Relaxed crystal structures

Rb2SnO2F2 (I4/mmm), relaxed in r2SCAN+rVV10:
{"group": "I4/mmm", "cell": {"a": 4.041, "c": 14.17}, "sites": [["Rb", "4e", 0, 0, 0.3515], ["Sn", "2a", 0, 0, 0], ["O", "4c", 0, 0.5, 0], ["F", "4e", 0, 0, 0.1494]]}

Rb2SnO2F2 (I4/mmm), relaxed in r2SCAN:
{"group": "I4/mmm", "cell": {"a": 4.056, "c": 14.331}, "sites": [["Rb", "4e", 0, 0, 0.3524], ["Sn", "2a", 0, 0, 0], ["O", "4c", 0, 0.5, 0], ["F", "4e", 0, 0, 0.148]]}

Tl2SnO2F2 (I4/mmm), relaxed in r2SCAN:
{"group": "I4/mmm", "cell": {"a": 4.07, "c": 14.81}, "sites": [["Tl", "4e", 0, 0, 0.3595], ["Sn", "2a", 0, 0, 0], ["O", "4c", 0, 0.5, 0], ["F", "4e", 0, 0, 0.138]]}

Cs2SnO2F2 (I4/mmm), relaxed in r2SCAN+rVV10:
{"group": "I4/mmm", "cell": {"a": 4.102, "c": 15.202}, "sites": [["Cs", "4e", 0, 0, 0.3484], ["Sn", "2a", 0, 0, 0], ["O", "4c", 0, 0.5, 0], ["F", "4e", 0, 0, 0.1379]]}

K2GeO2F2 (I4/mmm), relaxed in r2SCAN:
{"group": "I4/mmm", "cell": {"a": 3.734, "c": 13.432}, "sites": [["K", "4e", 0, 0, 0.3536], ["Ge", "2a", 0, 0, 0], ["O", "4c", 0, 0.5, 0], ["F", "4e", 0, 0, 0.1471]]}

K2PbO2F2 (I4/mmm), relaxed in r2SCAN:
{"group": "I4/mmm", "cell": {"a": 4.189, "c": 13.668}, "sites": [["K", "4e", 0, 0, 0.3556], ["Pb", "2a", 0, 0, 0], ["O", "4c", 0, 0.5, 0], ["F", "4e", 0, 0, 0.1637]]}
